Relaxed structures from a DFT study of O at the Σ9 (221)[1-10] symmetric tilt grain boundary in fcc Cu

They can include metastable forms and reference structures, such as a clean host or a free molecule. Learned potentials proposed many of the starting structures, and made any amorphous part.

A bicrystal and its third vector (Cu160O), relaxed in r2SCAN:
161
Lattice="5.0567 7.5851 0.0063 -5.0567 7.5851 0.0067 -0.0011 0.0208 24.4154" pbc="T T T"
Cu 0.012 0.871 0.543
Cu -2.515 8.456 0.544
Cu 0.012 8.455 0.542
Cu 2.54 8.456 0.544
Cu -1.252 2.917 1.044
Cu 1.277 2.916 1.05
Cu -1.252 10.502 1.053
Cu 1.277 10.502 1.053
Cu -2.515 5.086 1.552
Cu 0.013 5.088 1.557
Cu 2.541 5.086 1.552
Cu 0.013 12.673 1.558
Cu -3.78 7.143 2.21
Cu -1.251 7.142 2.208
Cu 1.276 7.142 2.215
Cu 3.805 7.143 2.209
Cu 0.012 1.674 2.859
Cu -2.517 9.259 2.862
Cu 0.012 9.258 2.86
Cu 2.541 9.258 2.862
Cu -1.25 3.806 3.379
Cu 1.274 3.806 3.385
Cu -1.252 11.392 3.387
Cu 1.277 11.392 3.387
Cu -2.517 5.899 3.98
Cu 0.012 5.9 3.987
Cu 2.541 5.899 3.979
Cu 0.012 13.484 3.989
Cu -3.783 7.989 4.628
Cu -1.254 7.991 4.621
Cu 1.277 7.991 4.621
Cu 3.806 7.99 4.621
Cu 0.012 2.528 5.198
Cu -2.52 10.119 5.191
Cu 0.011 10.117 5.194
Cu 2.543 10.119 5.191
Cu -1.253 4.64 5.761
Cu 1.276 4.64 5.768
Cu -1.253 12.225 5.775
Cu 1.277 12.225 5.775
Cu -2.519 6.725 6.39
Cu 0.011 6.727 6.394
Cu 2.542 6.726 6.389
Cu 0.011 14.308 6.403
Cu -3.778 8.827 6.993
Cu -1.255 8.838 6.979
Cu 1.278 8.838 6.979
Cu 3.801 8.827 6.986
Cu 0.011 3.374 7.548
Cu -2.519 10.96 7.55
Cu 0.011 10.963 7.556
Cu 2.542 10.96 7.55
Cu -1.256 5.472 8.17
Cu 1.278 5.472 8.176
Cu -1.252 13.056 8.192
Cu 1.274 13.055 8.192
Cu -2.517 7.558 8.787
Cu 0.011 7.571 8.777
Cu 2.539 7.558 8.787
Cu 0.011 15.141 8.791
Cu -1.257 2.103 9.315
Cu 1.279 2.103 9.321
Cu -1.252 9.699 9.319
Cu 1.274 9.699 9.32
Cu -2.535 4.212 9.935
Cu 0.011 4.17 9.89
Cu 2.557 4.212 9.935
Cu 0.011 11.812 9.967
Cu -3.793 6.279 10.643
Cu -1.306 6.337 10.594
Cu 1.327 6.337 10.599
Cu 3.813 6.279 10.642
Cu 0.011 0.87 11.125
Cu -2.509 8.458 11.126
Cu 0.011 8.491 11.119
Cu 2.532 8.458 11.126
Cu -1.28 2.875 11.67
Cu 1.303 2.874 11.676
O 0.012 5.109 11.675
Cu -1.255 10.526 11.663
Cu 1.278 10.526 11.663
Cu -2.543 6.763 12.771
Cu 0.008 6.836 12.817
Cu 2.56 6.763 12.77
Cu 0.009 14.334 12.769
Cu -1.284 4.676 13.312
Cu 1.3 4.675 13.319
Cu -1.25 12.273 13.271
Cu 1.266 12.273 13.271
Cu 0.01 2.501 13.801
Cu -2.519 10.109 13.798
Cu 0.01 10.098 13.778
Cu 2.538 10.109 13.797
Cu -3.785 8.051 14.477
Cu -1.262 8.062 14.472
Cu 1.28 8.061 14.471
Cu 3.804 8.051 14.471
Cu -2.521 5.933 15.087
Cu 0.009 5.939 15.107
Cu 2.539 5.933 15.086
Cu 0.009 13.519 15.091
Cu -1.254 3.801 15.623
Cu 1.273 3.801 15.629
Cu -1.251 11.382 15.617
Cu 1.27 11.382 15.616
Cu 0.01 1.712 16.238
Cu -2.519 9.297 16.236
Cu 0.01 9.3 16.235
Cu 2.538 9.297 16.236
Cu -3.783 7.202 16.856
Cu -1.256 7.203 16.86
Cu 1.275 7.203 16.866
Cu 3.802 7.201 16.855
Cu -2.521 5.075 17.424
Cu 0.01 5.076 17.437
Cu 2.54 5.075 17.423
Cu 0.01 12.659 17.425
Cu -1.255 2.971 18.013
Cu 1.275 2.971 18.019
Cu -1.256 10.557 18.015
Cu 1.276 10.557 18.015
Cu 0.01 0.884 18.64
Cu -2.519 8.468 18.645
Cu 0.01 8.47 18.638
Cu 2.539 8.468 18.644
Cu -3.783 6.359 19.215
Cu -1.254 6.36 19.215
Cu 1.274 6.36 19.221
Cu 3.804 6.359 19.214
Cu -2.517 4.235 19.789
Cu 0.01 4.233 19.796
Cu 2.538 4.235 19.789
Cu 0.01 11.819 19.791
Cu -1.253 2.143 20.422
Cu 1.274 2.142 20.428
Cu -1.254 9.728 20.426
Cu 1.275 9.728 20.426
Cu 0.01 0.052 21.028
Cu -2.519 7.634 21.03
Cu 0.01 7.635 21.026
Cu 2.54 7.634 21.03
Cu -1.253 5.505 21.55
Cu 1.274 5.505 21.556
Cu -1.254 13.089 21.555
Cu 1.275 13.089 21.555
Cu 0.011 3.387 22.198
Cu -2.518 10.973 22.196
Cu 0.01 10.973 22.194
Cu 2.539 10.973 22.195
Cu -3.781 8.918 22.862
Cu -1.253 8.917 22.852
Cu 1.275 8.916 22.852
Cu 3.803 8.918 22.855
Cu -2.517 6.747 23.363
Cu 0.011 6.748 23.368
Cu 2.539 6.747 23.363
Cu 0.011 14.333 23.367
Cu -1.253 4.698 23.863
Cu 1.275 4.699 23.869
Cu -1.254 12.284 23.87
Cu 1.276 12.284 23.87

A bicrystal and its third vector (Cu40O), relaxed in r2SCAN:
41
Lattice="2.5284 0 0 0 7.5851 0.0017 -0.0003 0.0056 24.5145" pbc="T T T"
Cu 0.006 0.884 0.537
Cu 1.27 2.926 1.056
Cu 0.006 5.096 1.556
Cu 1.27 7.153 2.209
Cu 0.006 1.684 2.861
Cu 1.27 3.816 3.389
Cu 0.006 5.909 3.983
Cu 1.27 0.415 4.615
Cu 0.006 2.539 5.198
Cu 1.27 4.643 5.767
Cu 0.006 6.733 6.386
Cu 1.27 1.254 6.978
Cu 0.006 3.379 7.562
Cu 1.27 5.477 8.17
Cu 0.006 7.57 8.78
Cu 1.271 2.108 9.33
Cu 0.006 4.183 9.922
Cu 1.27 6.377 10.6
Cu 0.007 0.901 11.139
Cu 1.271 2.874 11.726
O 0.004 5.118 11.721
Cu 0.004 6.828 12.879
Cu 1.269 4.652 13.402
Cu 0.006 2.454 13.867
Cu 1.269 0.437 14.586
Cu 0.005 5.903 15.194
Cu 1.27 3.756 15.697
Cu 0.005 1.681 16.345
Cu 1.269 7.165 16.972
Cu 0.005 5.035 17.522
Cu 1.269 2.941 18.113
Cu 0.005 0.853 18.744
Cu 1.269 6.323 19.319
Cu 0.005 4.205 19.891
Cu 1.269 2.117 20.521
Cu 0.005 0.019 21.122
Cu 1.269 5.476 21.654
Cu 0.005 3.36 22.295
Cu 1.269 1.302 22.944
Cu 0.005 6.719 23.47
Cu 1.269 4.67 23.968
